Relaxed structures: amorphous SiO2/HfO2 with an oxide layer of 75% Y and 25% Be

Each slab has the added oxide between SiO2 below and HfO2 above. Learned potentials melted, quenched and relaxed it. DFT then relaxed only its middle, for up to 12 steps.

A slab (Be2Hf24O107Si24Y6), relaxed in r2SCAN:
163
Lattice="10.5 0 0 0 10.5 0 0 0 29" pbc="T T F"
O 2.17 0.05 5.342
O 9.89 1.242 5.301
O 4.675 0.869 5.367
O 7.197 1.579 5.544
O 4.207 8.718 5.703
O 5.341 3.475 5.822
Si 0.76 0.581 5.994
Si 3.661 10.243 5.972
Si 5.706 1.906 6.087
O 4.379 6.017 6.081
O 2.787 3.875 6.184
Si 8.631 1.666 6.294
Si 4.265 4.461 6.536
Si 4.683 7.5 6.694
O 0.191 9.733 6.701
O 1.183 1.843 6.92
O 8.65 3.185 6.883
O 0.354 4.46 6.852
O 6.298 7.531 6.955
Si 1.56 3.396 7.131
O 8.454 5.859 7.258
O 8.646 0.603 7.537
Si 9.352 4.511 7.487
O 3.704 10.429 7.597
O 5.608 1.663 7.704
Si 7.62 7.162 7.842
O 8.622 8.437 7.839
Si 9.533 9.768 7.844
O 3.813 7.754 8.05
O 4.452 4.374 8.16
Si 4.726 0.668 8.627
O 2.054 3.38 8.676
O 9.582 4.357 9.083
Si 3.228 4.334 9.248
O 10.36 9.594 9.214
O 7.059 6.954 9.341
O 2.626 5.84 9.4
Si 3.372 7.266 9.515
O 3.629 1.485 9.568
O 5.679 10.479 9.755
O 2.286 8.318 10.029
Si 0.97 9.265 10.339
O 6.23 4.789 10.486
O 1.577 0.206 10.621
Si 9.719 4.511 10.649
Si 6.248 6.404 10.603
O 4.659 7 10.595
O 3.806 3.975 10.702
Si 2.849 1.087 10.963
O 9.305 6.023 11.079
O 0.743 4.245 11.154
Si 5.592 0.583 11.325
O 5.795 2.231 11.254
O 8.734 3.469 11.421
Si 5.302 3.758 11.351
O 0.242 8.576 11.572
O 4.028 0.332 11.777
O 2.214 2.218 11.92
O 7.004 6.778 12.013
Si 1.249 3.38 12.445
O 6.518 10.404 12.403
Si 8.554 6.406 12.466
O 5.14 4.391 12.825
Si 8.849 3.422 13.058
Y 3.416 6.079 13.089
Si 0.329 8.56 13.204
O 10.414 2.991 13.3
O 2.14 4.337 13.409
O 9.271 7.463 13.416
O 8.725 5.069 13.464
O 1.732 9.546 13.527
O 1.185 7.126 13.677
O 9.824 9.749 13.786
O 7.697 2.722 13.865
O 3.932 8.062 14.012
Si 2.997 9.356 14.452
Y 6.31 10.318 14.537
O 3.985 0.122 14.609
Y 6.07 3.888 14.843
Be 2.3 3.93 14.956
O 4.342 5.634 15.013
Be 4.109 1.597 15.075
O 3.002 2.597 15.244
Y 10.349 6.274 15.18
O 5.609 1.803 15.466
O 0.374 1.36 15.598
Hf 9.839 10.288 15.635
O 1.49 4.932 15.833
O 5.996 8.419 15.904
O 7.892 0.137 16.026
Hf 4.29 7.314 16
O 0.052 8.354 16.032
O 2.745 8.874 16.05
O 7.35 5.031 16.158
Y 1.794 1.829 17.068
O 2.859 6.779 17.523
Y 6.781 1.393 17.609
O 3.151 3.599 17.646
Hf 1.348 8.366 17.63
O 0.265 6.544 17.706
O 5.375 6.763 17.74
O 5.326 10.236 17.728
O 0.53 10.284 17.723
O 0.455 3.408 17.783
O 5.872 3.424 17.859
Hf 6.613 8.605 17.899
Hf 1.761 4.981 17.953
Hf 6.851 5.231 18.021
O 7.94 7.09 18.29
O 8.673 1.744 18.646
O 7.986 9.799 18.648
O 3.14 1.435 18.941
O 8.461 4.77 19.135
O 2.974 8.722 19.122
Hf 4.343 3.307 19.225
Hf 9.781 3.219 19.329
Hf 9.575 6.596 19.326
Hf 9.732 10.472 19.276
Hf 4.088 6.848 19.365
Hf 4.212 10.377 19.37
O 3.072 5.141 19.587
O 0.089 8.467 19.586
O 5.585 8.484 19.747
O 5.591 1.545 19.787
O 0.424 5.066 19.809
O 5.592 5.151 19.791
O 0.396 1.555 19.883
O 4.436 3.301 21.44
O 9.687 3.295 21.436
O 4.428 6.811 21.444
O 9.68 6.805 21.437
O 4.426 10.308 21.441
O 9.677 10.306 21.434
O 1.714 3.303 21.628
O 6.963 3.303 21.628
O 1.707 6.805 21.635
O 6.955 6.806 21.638
O 1.705 10.306 21.635
O 6.954 10.304 21.637
Hf 0.592 1.555 21.92
Hf 5.842 1.555 21.923
Hf 0.598 5.051 21.919
Hf 5.846 5.052 21.925
Hf 0.592 8.556 21.921
Hf 5.84 8.556 21.929
Hf 3.179 3.303 23.023
Hf 8.431 3.3 23.019
Hf 3.178 6.805 23.026
Hf 8.43 6.803 23.022
Hf 3.175 10.306 23.025
Hf 8.428 10.304 23.021
O 9.72 1.55 23.394
O 2.028 1.558 23.45
O 4.47 1.555 23.398
O 7.28 1.556 23.449
O 9.725 5.049 23.387
O 2.034 5.052 23.448
O 4.474 5.054 23.393
O 7.286 5.051 23.449
O 2.028 8.556 23.448
O 4.469 8.56 23.401
O 9.721 8.555 23.392
O 7.281 8.554 23.451

A slab (Be2Hf24O107Si24Y6), relaxed in r2SCAN:
163
Lattice="10.5 0 0 0 10.5 0 0 0 29" pbc="T T F"
O 2.688 8.373 5.337
O 8.114 7.74 5.434
O 5.634 8.903 5.377
O 8.917 5.226 5.669
O 0.233 7.231 5.659
O 9.83 2.774 5.882
O 2.514 5.866 6.007
Si 4.132 8.754 6.039
O 7.098 3.295 6.086
Si 9.237 6.753 6.097
O 1.936 1.716 6.157
Si 1.753 7.309 6.184
Si 7.04 8.724 6.181
O 4.581 2.198 6.347
O 4.945 4.82 6.327
Si 8.638 3.799 6.383
O 7.721 10.191 6.4
O 3.812 10.216 6.647
Si 0.407 1.832 6.709
O 10.269 0.332 6.753
Si 5.612 3.394 6.751
Si 3.354 1.25 6.858
Si 3.883 5.871 6.902
O 4.424 7.41 6.927
Si 8.854 0.055 7.513
O 9.16 6.843 7.72
O 6.888 8.104 7.703
O 1.863 7.658 7.804
O 8.757 3.938 8.009
O 0.353 2.418 8.247
O 3.043 1.366 8.427
O 8.46 1.379 8.363
O 5.71 3.415 8.355
O 3.432 5.638 8.457
Si 8.254 7.881 8.574
O 9.001 9.326 8.557
Si 9.342 2.672 8.841
Si 2.546 6.866 9.082
Si 5.234 3.517 9.89
Si 2.889 1.7 9.969
O 3.684 7.675 9.975
O 3.698 3.076 10.141
O 8.062 7.338 10.052
O 1.365 6.533 10.17
O 9.548 2.868 10.434
O 1.435 1.76 10.635
O 5.189 4.963 10.628
O 3.759 0.543 10.665
O 6.245 2.597 10.796
Si 8.5 8.148 11.405
O 10.151 8.228 11.393
Si 0.19 2.334 11.508
Si 0.969 7.327 11.55
Si 3.845 7.857 11.584
O 7.768 9.548 11.566
O 2.308 8.102 12.051
O 4.679 9.188 12.066
Si 4.023 0.224 12.207
Si 4.572 5.024 12.15
O 10.013 1.05 12.322
Si 6.218 2.468 12.416
O 4.683 6.682 12.393
O 3.086 4.659 12.531
O 0.667 3.416 12.59
O 7.913 7.253 12.643
O 5.257 1.171 12.783
O 0.701 6.34 12.818
O 2.706 0.224 13.05
O 7.666 2.09 13.047
O 5.672 3.974 12.961
Be 1.632 4.558 13.051
Y 6.624 9.138 13.36
Si 8.901 1.116 13.549
O 8.383 10.217 14.232
Y 7.806 5.97 14.374
Si 0.758 6.573 14.495
Y 1.348 0.567 14.587
O 9.878 1.719 14.707
O 1.284 5.03 14.663
O 4.966 9.677 14.871
O 8.637 4.103 15.01
O 9.738 6.896 15.019
O 1.726 7.66 15.192
O 6.94 7.784 15.171
O 3.223 1.754 15.262
O 6.392 1.738 15.603
Y 0.123 3.544 15.732
Hf 4.737 0.768 15.997
Y 8.685 8.784 16.187
O 0.378 9.721 16.173
Hf 7.396 3.212 16.273
O 6.487 5.051 16.287
O 1.223 1.715 16.528
Y 5.146 8.13 16.465
Be 2.727 2.511 16.652
Hf 1.74 8.432 17.142
O 9.134 2.78 17.304
O 1.978 3.829 17.283
O 6.534 9.581 17.311
O 3.708 9.802 17.262
O 3.232 7.082 17.432
O 4.099 2.271 17.55
O 8.274 6.741 17.678
Hf 0.12 0.708 17.814
O 8.883 10.281 17.859
Hf 6.66 5.543 18.229
O 0.366 7.584 18.228
O 6.833 3.311 18.316
O 5.618 7.207 18.512
O 1.54 10.109 18.554
Hf 1.48 3.66 19.128
O 10.339 4.8 19.107
Hf 7.298 10.146 19.063
O 4.963 4.801 19.166
Hf 3.48 10.374 19.238
O 5.419 0.709 19.269
O 0.146 2.121 19.282
Hf 4.923 2.752 19.268
Hf 8.83 3.199 19.29
Hf 3.848 6.612 19.271
Hf 9.422 6.768 19.274
O 2.938 1.816 19.796
O 7.967 5.115 19.802
O 8.081 8.437 19.831
O 3.135 8.479 19.829
O 7.964 1.472 19.856
O 2.564 5.131 19.889
O 4.099 3.281 21.468
O 9.35 3.273 21.47
O 4.105 6.773 21.468
O 9.354 6.776 21.467
O 4.104 10.271 21.47
O 9.353 10.273 21.469
O 1.574 3.274 21.665
O 6.824 3.274 21.664
O 1.58 6.776 21.659
O 6.829 6.776 21.667
O 1.577 10.275 21.665
O 6.827 10.273 21.661
Hf 2.69 1.525 21.954
Hf 7.941 1.525 21.953
Hf 2.692 5.025 21.951
Hf 7.941 5.025 21.953
Hf 2.696 8.525 21.953
Hf 7.945 8.525 21.954
Hf 0.111 6.774 23.049
Hf 0.104 3.273 23.053
Hf 5.353 3.275 23.051
Hf 5.358 6.774 23.053
Hf 0.108 10.272 23.053
Hf 5.361 10.273 23.052
O 4.064 1.53 23.422
O 9.313 1.525 23.426
O 4.061 5.027 23.428
O 9.314 5.027 23.424
O 4.069 8.524 23.427
O 9.319 8.526 23.427
O 1.254 1.523 23.48
O 6.504 1.523 23.477
O 1.254 5.025 23.475
O 6.503 5.023 23.478
O 1.26 8.523 23.476
O 6.51 8.526 23.479

A slab (Be2Hf24O107Si24Y6), relaxed in r2SCAN:
163
Lattice="10.5 0 0 0 10.5 0 0 0 29" pbc="T T F"
O 8.064 9.692 5.274
O 6.904 7.275 5.515
O 8.141 2.042 5.715
O 1.685 6.778 5.785
O 9.667 7.594 5.79
O 1.143 9.414 5.779
O 4.306 6.373 5.912
Si 8.178 8.204 5.979
O 1.596 1.596 6.093
O 2.412 4.269 6.153
Si 8.206 0.493 6.269
Si 0.683 7.931 6.313
Si 2.838 5.842 6.439
O 10.346 3.455 6.468
Si 5.647 7.048 6.567
Si 0.858 0.258 6.661
Si 1.409 3.101 6.726
O 9.749 0.4 6.783
Si 8.802 3.103 6.792
O 8.108 4.556 6.967
O 5.395 8.51 7.297
O 6.993 0.261 7.364
O 7.948 8.412 7.6
O 6.148 6.028 7.716
O 0.767 7.976 7.943
O 2.857 6.079 8.033
Si 6.639 9.309 8.032
O 8.52 2.298 8.188
O 1.36 10.481 8.184
O 1.627 2.932 8.313
Si 7.375 5.182 8.284
Si 0.899 9.18 9.034
O 6.852 3.969 9.218
O 8.513 5.838 9.253
Si 7.417 2.461 9.36
O 6.17 1.509 9.579
Si 2.892 5.943 9.649
O 6.518 9.454 9.62
Si 1.494 3.41 9.85
O 10.049 9.356 9.881
O 2.198 9.088 10.001
O 0.058 4.238 10.054
O 2.743 4.395 10.076
O 4.254 6.547 10.261
O 1.621 6.664 10.365
O 4.324 10.467 10.449
Si 5.926 0.194 10.54
Si 9.391 5.262 10.476
O 8.331 2.247 10.71
O 1.589 2.222 10.911
Si 3.168 9.636 11.142
O 9.795 6.575 11.328
Si 9.954 9.557 11.51
O 8.484 4.575 11.716
Si 0.847 7.011 11.744
Si 4.572 6.918 11.822
O 10.395 0.569 11.872
O 6.442 0.398 12.008
Si 8.349 3.015 12.082
O 6.112 7.128 12.075
O 3.707 8.366 12.069
O 0.657 8.582 12.089
O 8.577 9.126 12.132
Si 1.31 1.298 12.228
O 2.464 0.085 12.283
O 3.903 5.788 12.774
Y 8.019 7.14 12.932
O 1.309 6.285 13.031
O 8.243 2.448 13.49
O 1.241 2.039 13.615
Y 7.416 0.229 13.959
Y 3.011 8.942 14.319
Si 3.635 5.658 14.391
Be 0.931 6.467 14.553
O 7.875 8.57 14.575
O 9.745 6.282 14.694
O 9.666 0.038 14.838
O 7.15 5.887 14.832
O 5.129 9.587 14.75
O 4.32 4.308 14.97
O 4.174 7.098 14.965
O 1.038 8.084 15.04
O 2.151 5.457 15.138
O 6.242 1.6 15.284
O 2.814 0.22 15.529
Y 0.902 1.257 15.587
Hf 9.748 8.751 15.639
Si 8.534 5.894 15.704
Y 6.169 7.891 15.863
Y 6.222 3.634 16.122
Hf 4.809 0.476 16.196
O 8.475 4.574 16.625
O 8.42 7.257 16.681
Hf 2.993 4.246 16.751
O 4.283 2.381 16.994
O 1.472 2.851 16.982
O 6.682 9.841 16.951
O 10.299 9.703 17.318
O 4.841 4.903 17.382
O 2.623 5.991 17.837
O 4.396 9.87 17.885
Be 9.377 4.484 18.049
O 6.246 6.892 17.977
O 10.061 6.005 18.117
O 6.569 2.75 18.218
O 9.728 2.96 18.387
Hf 8.124 6.64 18.704
O 2.949 3.771 18.859
Hf 4.53 6.247 18.886
Hf 6.532 9.818 18.931
Hf 4.587 2.667 19.022
Hf 1.261 2.681 19.103
O 8.144 0.633 19.237
Hf 1.234 6.415 19.233
Hf 9.768 9.847 19.204
O 2.893 1.226 19.322
O 8.202 4.736 19.304
O 8.141 8.543 19.287
O 2.885 7.826 19.435
Hf 8.051 2.696 19.467
Hf 3.487 9.731 19.632
O 5.418 0.866 19.82
O 0.283 0.971 19.816
O 0.224 8.121 19.793
O 5.308 8.364 19.829
O 0.689 4.545 19.869
O 5.212 4.598 19.863
O 1.685 2.82 21.417
O 6.941 2.817 21.425
O 1.69 6.316 21.417
O 6.941 6.31 21.422
O 1.685 9.813 21.416
O 6.935 9.819 21.424
O 4.411 2.816 21.61
O 9.661 2.82 21.621
O 4.413 6.316 21.618
O 9.662 6.319 21.613
O 4.409 9.819 21.619
O 9.655 9.816 21.608
Hf 0.271 1.066 21.897
Hf 5.526 1.068 21.908
Hf 0.276 4.57 21.902
Hf 5.528 4.565 21.905
Hf 0.275 8.07 21.898
Hf 5.524 8.067 21.905
Hf 2.938 2.815 23.001
Hf 8.189 2.817 23.012
Hf 2.937 6.315 23.004
Hf 8.191 6.316 23.006
Hf 2.935 9.816 23.003
Hf 8.189 9.815 23.005
O 1.638 1.066 23.369
O 4.08 1.071 23.429
O 6.891 1.07 23.384
O 9.333 1.062 23.425
O 1.64 4.571 23.379
O 4.082 4.562 23.424
O 6.892 4.566 23.383
O 9.335 4.571 23.43
O 1.642 8.068 23.373
O 4.083 8.065 23.429
O 6.894 8.066 23.375
O 9.336 8.069 23.426

A slab (Be2Hf24O107Si24Y6), relaxed in r2SCAN:
163
Lattice="10.5 0 0 0 10.5 0 0 0 29" pbc="T T F"
O 3.106 8.949 5.293
O 0.48 10.253 5.322
O 5.95 8.423 5.444
O 4.925 0.256 5.773
O 8.492 9.428 5.88
O 8.967 1.576 6.022
Si 4.584 9.181 5.971
Si 1.683 9.349 6.016
O 7.892 6.78 6.119
Si 9.61 0.079 6.2
Si 7.364 8.308 6.288
O 0.907 7.991 6.409
O 6.48 2.259 6.536
O 8.209 4.13 6.712
O 10.202 5.732 6.831
Si 8.014 2.541 6.944
Si 5.309 1.259 6.977
Si 8.597 5.654 7.063
O 3.987 2.076 7.346
O 2.145 10.183 7.328
Si 0.682 6.831 7.487
O 4.511 8.769 7.565
O 10.131 0.107 7.758
O 2.105 6.207 7.859
O 7.072 8.589 7.871
O 5.833 0.377 8.24
Si 1.116 0.447 8.321
O 1.533 2.036 8.306
O 8.243 2.182 8.516
Si 3.064 2.583 8.544
Si 5.747 9.278 8.51
O 3.358 4.165 8.612
O 8.265 6.064 8.613
O 0.012 7.313 8.892
Si 2.675 5.5 9.179
O 3.978 6.399 9.546
Si 9.146 6.897 9.677
O 1.205 10.446 9.906
Si 7.837 1.788 9.999
O 3.648 2.059 10.023
O 5.255 8.864 9.977
O 8.334 0.263 10.098
O 6.272 2.004 10.179
O 8.271 8.112 10.248
O 1.583 5.169 10.305
Si 4.311 7.62 10.525
O 9.587 5.964 10.917
Si 4.922 2.079 11.064
Si 8.41 9.484 11.088
O 8.527 2.727 11.169
O 2.959 8.075 11.227
Si 0.514 5.452 11.506
Si 0.683 10.438 11.457
O 5.326 7.034 11.652
O 9.927 9.444 11.67
O 0.256 1.459 11.824
O 4.884 0.712 11.998
O 5.167 3.309 12.084
Si 9.783 2.665 12.247
O 0.109 4.047 12.21
O 7.274 9.674 12.168
Be 5.815 9.969 12.243
Be 2.43 7.288 12.417
O 1.14 6.496 12.526
O 1.647 9.941 12.735
Si 5.048 7.503 13.158
O 5.083 9.12 13.372
Y 6.804 3.521 13.453
O 3.523 7.084 13.598
O 8.941 2.535 13.657
O 6.216 6.642 13.886
Y 4.076 0.5 14.189
Si 1.14 9.704 14.306
O 1.04 2.604 14.471
O 10.289 0 14.621
O 5.795 2.043 14.553
O 0.969 8.176 14.95
O 0.895 5.378 15.226
O 2.314 10.292 15.238
Si 1.476 3.842 15.405
O 7.315 4.909 15.431
Hf 9.919 1.738 15.514
Si 6.468 6.324 15.468
Y 2.799 6.683 15.638
Y 9.8 6.82 15.577
O 3.029 4.138 15.737
O 7.977 0.008 15.914
O 7.638 7.417 15.88
O 4.949 6.205 16.02
O 4.975 0.025 16.091
Hf 6.566 1.331 16.243
O 8.255 2.671 16.29
O 0.554 3.311 16.72
O 9.745 8.21 17.261
Hf 7.784 9.006 17.252
O 10.186 0.835 17.444
O 3.065 8.31 17.384
Y 1.148 9.574 17.436
Hf 8.01 4.258 17.584
Y 4.513 4.555 17.555
O 5.993 2.792 17.744
O 9.7 5.503 17.681
O 5.984 8.198 17.66
O 2.571 5.843 17.776
O 2.839 0.407 17.905
O 6.53 5.509 17.918
Hf 4.528 9.706 17.991
O 6.527 0.169 18.064
Hf 1.219 4.398 18.338
O 3.015 3.364 18.567
O 8.273 2.914 19.064
O 1.022 8.149 19.202
O 8.054 8.232 19.183
Hf 9.827 1.502 19.334
Hf 6.292 6.994 19.345
Hf 9.726 7.043 19.273
Hf 2.838 7.216 19.312
Hf 2.617 1.634 19.411
Hf 6.54 1.647 19.41
O 0.779 2.883 19.519
O 4.454 8.415 19.632
O 4.595 0.805 19.743
O 4.54 5.779 19.7
O 0.995 0.371 19.838
O 8.134 0.5 19.91
O 0.946 5.697 19.85
O 8.088 5.802 19.882
O 2.795 1.676 21.482
O 6.296 1.676 21.485
O 9.796 1.677 21.485
O 2.797 6.928 21.491
O 6.296 6.924 21.488
O 9.8 6.928 21.488
O 2.8 4.401 21.68
O 6.298 4.397 21.682
O 9.799 4.401 21.685
O 2.799 9.649 21.683
O 6.3 9.647 21.68
O 9.798 9.649 21.682
Hf 1.048 0.264 21.966
Hf 4.55 0.262 21.965
Hf 8.05 0.263 21.968
Hf 1.049 5.516 21.973
Hf 4.55 5.514 21.97
Hf 8.049 5.513 21.97
Hf 2.799 2.925 23.068
Hf 6.298 2.925 23.071
Hf 9.799 2.925 23.071
Hf 2.798 8.178 23.076
Hf 6.298 8.176 23.072
Hf 9.798 8.177 23.072
O 1.048 1.63 23.438
O 4.548 1.63 23.436
O 8.049 1.629 23.442
O 1.047 6.882 23.446
O 4.55 6.88 23.444
O 8.049 6.881 23.441
O 1.051 4.071 23.495
O 4.548 4.072 23.495
O 8.047 4.071 23.497
O 1.048 9.324 23.495
O 4.55 9.323 23.496
O 8.047 9.322 23.496

A slab (Be2Hf24O107Si24Y6), relaxed in r2SCAN:
163
Lattice="10.5 0 0 0 10.5 0 0 0 29" pbc="T T F"
O 5.563 3.87 5.355
O 8.309 4.967 5.369
O 2.836 3.386 5.589
O 0.028 6.51 5.628
O 0.514 9.245 5.744
O 0.252 3.848 5.852
O 1.137 1.319 6.046
Si 7.028 4.199 6.056
Si 9.777 5.136 6.09
O 6.629 0.207 6.249
Si 4.324 3.213 6.231
O 9.182 0.542 6.268
O 7.637 2.713 6.265
Si 1.472 2.885 6.325
O 4.456 1.588 6.359
O 4.326 9.26 6.408
Si 0.607 7.782 6.458
Si 0.201 0.11 6.579
Si 5.103 0.162 6.801
Si 7.81 1.194 6.764
O 2.194 7.564 6.777
Si 3.623 8.075 7.347
O 6.644 5.121 7.351
O 4.559 6.758 7.561
O 4.365 4.037 7.653
O 9.522 5.233 7.678
O 10.154 7.907 7.782
O 1.792 2.909 7.917
Si 5.218 5.362 8.12
O 0.399 10.289 8.201
O 5.194 0.178 8.409
O 7.838 1.337 8.366
O 3.38 8.829 8.773
Si 10.381 8.952 9.014
Si 1.85 3.828 9.239
Si 9.398 4.856 9.221
O 8.383 3.584 9.479
Si 4.589 9.618 9.54
O 0.348 4.266 9.601
O 8.916 9.363 9.648
Si 8.499 1.999 9.659
O 2.79 5.017 9.681
O 5.579 5.28 9.683
O 5.791 8.534 9.845
O 10.09 1.662 9.968
O 9.089 6.026 10.229
O 0.807 8.828 10.335
O 2.063 2.765 10.535
O 7.763 1.092 10.816
O 4.039 10.107 11.005
Si 8.36 10.095 10.982
Si 0.714 2.017 11.071
Si 5.937 5.135 11.272
Si 6.287 8.073 11.32
O 6.801 6.574 11.536
O 1.369 0.654 11.686
Si 0.625 9.728 11.673
O 7.082 4.158 11.803
Y 2.556 4.777 11.849
O 7.429 9.099 11.798
O 4.578 5.118 12.122
O 9.594 10.227 12.056
O 0.038 3.046 12.157
Y 8.76 5.431 12.235
O 0.878 6.12 12.252
O 5.128 8.235 12.384
Si 4.367 9.654 12.6
O 0.896 8.8 12.915
O 5.121 0.319 13.34
Si 0.623 7.258 13.344
O 3.236 8.992 13.595
O 9.536 7.248 13.734
Si 0.115 3.195 13.819
O 1.724 3.506 14.046
O 9.743 4.495 14.207
O 10.135 1.833 14.472
O 1.655 7.086 14.59
Y 9.416 10.369 14.596
O 4.689 3.238 14.731
Si 3.115 7.832 14.74
O 4.2 6.652 14.869
O 7.088 5.401 15.05
Y 5.607 1.121 15.254
O 7.432 10.31 15.362
Hf 5.196 5.059 15.522
O 3.217 0.936 15.577
Hf 2.861 2.864 15.601
Y 8.957 6.165 15.557
O 0.679 9.782 15.726
Be 2.209 10.237 15.977
O 3.077 8.756 16.089
O 3.735 4.238 16.823
O 9.157 7.925 17.086
O 1.627 2.567 17.249
O 6.104 2.557 17.208
O 5.393 0.107 17.364
O 1.456 5.452 17.398
Y 7.309 9.326 17.433
O 9.18 0.107 17.478
O 5.941 5.339 17.462
O 5.522 7.999 17.465
O 9.072 2.788 17.57
O 9.059 5.261 17.558
Hf 0.184 9.358 17.664
O 2.102 10.303 17.689
Hf 3.965 9.237 17.871
Hf 0.252 3.915 17.968
Hf 7.389 3.893 17.974
Be 3.831 3.991 18.338
O 3.812 2.538 18.929
O 0.462 7.747 18.941
Hf 2.068 1.389 19.021
Hf 5.617 1.425 18.962
Hf 2.013 6.393 19.034
Hf 5.647 6.635 18.971
Hf 9.083 6.705 19.031
Hf 9.052 1.363 19.078
O 3.609 7.67 19.051
O 7.407 7.741 19.15
O 7.289 0.071 19.38
O 0.369 2.524 19.436
O 3.795 5.147 19.401
O 3.89 0.037 19.505
O 7.3 2.588 19.476
O 7.356 5.267 19.541
O 0.277 10.496 19.464
O 0.261 5.215 19.589
O 2.061 1.15 21.146
O 5.565 1.147 21.145
O 9.064 1.151 21.146
O 2.07 6.4 21.16
O 5.569 6.399 21.16
O 9.071 6.405 21.166
O 5.568 3.873 21.348
O 2.069 9.12 21.343
O 5.567 9.118 21.344
O 2.065 3.873 21.351
O 9.067 3.877 21.354
O 9.068 9.123 21.352
Hf 0.318 4.991 21.647
Hf 3.817 4.988 21.64
Hf 7.317 4.991 21.645
Hf 0.319 10.239 21.628
Hf 3.818 10.237 21.626
Hf 7.316 10.236 21.63
Hf 2.064 2.398 22.734
Hf 5.565 2.398 22.733
Hf 9.064 2.398 22.735
Hf 2.071 7.654 22.741
Hf 5.568 7.652 22.742
Hf 9.07 7.655 22.748
O 0.312 1.104 23.103
O 3.815 1.105 23.098
O 7.314 1.104 23.102
O 0.325 6.358 23.123
O 3.82 6.357 23.114
O 7.318 6.357 23.12
O 0.315 3.545 23.169
O 3.815 3.546 23.163
O 7.314 3.546 23.167
O 0.322 8.801 23.162
O 3.819 8.802 23.162
O 7.316 8.8 23.163

A slab (Be2Hf24O107Si24Y6), relaxed in r2SCAN:
163
Lattice="10.5 0 0 0 10.5 0 0 0 29" pbc="T T F"
O 8.124 0.929 5.305
O 7.974 6.078 5.449
O 9.106 3.44 5.505
O 7.489 8.835 5.522
O 5.513 0.102 5.618
O 0.269 1.223 5.577
Si 9.298 1.867 5.943
Si 7.098 10.354 5.966
O 2.879 0.58 6.117
O 4.642 2.486 6.209
Si 8.251 4.642 6.227
O 5.643 7.14 6.242
Si 7.268 7.373 6.202
O 6.774 4.021 6.427
O 1.047 9.253 6.381
Si 1.318 0.357 6.497
Si 4.408 0.924 6.501
O 4.247 4.987 6.464
O 2.831 7.26 6.561
Si 5.257 3.793 6.896
Si 4.265 6.544 6.884
Si 1.547 7.996 7.287
O 7.22 0.104 7.578
O 9.171 1.807 7.563
O 9.016 5.047 7.616
O 0.276 7.023 7.57
O 8.074 7.434 7.636
O 1.049 0.831 8.034
O 4.71 0.629 8.091
Si 9.333 6.546 8.19
O 5.75 8.758 8.395
O 5.366 3.629 8.508
O 4.401 6.579 8.506
Si 6.03 10.327 8.632
Si 10.263 1.562 8.715
O 2.059 8.61 8.695
O 2.837 3.448 9.068
O 0.245 2.946 9.416
Si 5.367 7.524 9.408
Si 4.306 3.651 9.689
O 9.32 6.556 9.785
O 9.562 0.616 9.9
O 6.691 6.71 9.885
O 6.408 0.434 10.07
Si 1.673 3.082 10.209
Si 1.729 8.37 10.293
O 1.987 6.787 10.528
O 4.604 2.386 10.614
O 4.223 5 10.598
Si 8.056 7.188 10.583
O 8.176 8.814 10.566
O 0.215 8.852 10.594
O 4.719 8.098 10.729
Si 9.443 9.805 10.858
O 1.867 1.735 11.039
Si 5.502 1.198 11.174
Si 2.842 5.597 11.246
O 1.765 4.362 11.253
Be 4.054 9.254 11.353
O 2.521 9.166 11.495
O 4.557 0.091 11.86
O 8.122 6.576 12.068
O 6.496 2.015 12.195
O 9.267 10.237 12.461
O 3.34 6.19 12.669
Y 2.411 0.853 12.853
Y 8.698 1.829 13.346
Si 8.97 6.41 13.435
O 10.368 7.28 13.442
O 4.109 1.999 13.637
Si 5.638 2.435 13.662
O 0.462 1.863 13.764
O 9.135 4.884 13.841
O 5.825 4.01 13.934
Y 2.118 7.491 13.914
O 1.216 9.56 14.015
Y 5.094 5.976 14.265
Hf 9.871 9.228 14.33
O 6.748 1.497 14.447
O 8.04 7.316 14.489
O 4.235 8.202 14.765
O 3.067 5.653 15.148
O 9.312 0.394 15.313
Be 9.301 4.373 15.302
O 8.851 2.83 15.419
O 3.251 0.031 15.731
Hf 0.219 1.999 15.707
O 0.398 4.061 15.855
O 2.385 2.432 16.014
Si 3.637 8.956 16.067
O 2.204 8.131 16.215
O 9.942 8.15 16.154
O 6.059 6.032 16.295
Hf 2.296 4.492 16.408
Si 3.594 1.425 16.526
Y 7.257 1.584 16.486
O 5.084 1.928 16.484
O 8.72 5.259 16.512
Hf 8.035 7.169 16.499
O 7.196 8.943 16.863
O 4.381 9.127 17.527
Hf 0.824 7.563 17.61
O 1.27 5.633 17.739
O 10.449 2.112 17.837
O 3.863 4.213 17.759
O 6.985 3.434 18.03
Hf 5.783 5.018 17.993
O 3.156 1.258 18.144
Y 9.788 4.458 18.15
O 9.465 6.897 18.433
O 6.94 0.718 18.535
O 6.701 6.81 18.71
Hf 6.54 9.308 18.669
O 1.987 8.408 18.892
Hf 3.22 9.929 19.181
Hf 3.585 3.064 19.495
Hf 0.263 1.739 19.784
Hf 6.878 2.317 19.795
O 8.166 8.937 19.834
O 1.553 3.325 19.885
O 5.135 4.422 19.941
O 1.467 0.132 19.964
O 4.939 1.829 20.004
O 8.823 2.13 20.001
O 8.532 4.859 19.98
Hf 8.198 6.873 19.973
O 4.99 9.498 20.008
O 3.301 0.684 21.618
O 6.801 0.684 21.62
O 10.301 0.677 21.622
O 3.302 5.936 21.623
O 6.801 5.937 21.626
O 10.305 5.927 21.626
O 3.302 3.409 21.819
O 6.805 3.411 21.814
O 10.303 3.401 21.816
O 3.303 8.658 21.821
O 6.801 8.658 21.819
O 10.302 8.651 21.807
Hf 1.552 4.523 22.108
Hf 5.053 4.527 22.104
Hf 8.556 4.525 22.107
Hf 1.551 9.771 22.1
Hf 5.051 9.775 22.106
Hf 8.553 9.774 22.101
Hf 3.301 1.937 23.204
Hf 6.802 1.94 23.203
Hf 10.301 1.934 23.207
Hf 3.301 7.187 23.21
Hf 6.801 7.19 23.21
Hf 10.302 7.189 23.205
O 1.55 0.642 23.572
O 5.049 0.646 23.575
O 8.551 0.644 23.574
O 1.55 3.083 23.636
O 5.054 3.087 23.628
O 8.552 3.086 23.633
O 1.555 5.894 23.58
O 5.05 5.896 23.578
O 8.552 5.896 23.579
O 1.547 8.336 23.631
O 5.052 8.338 23.638
O 8.556 8.338 23.63
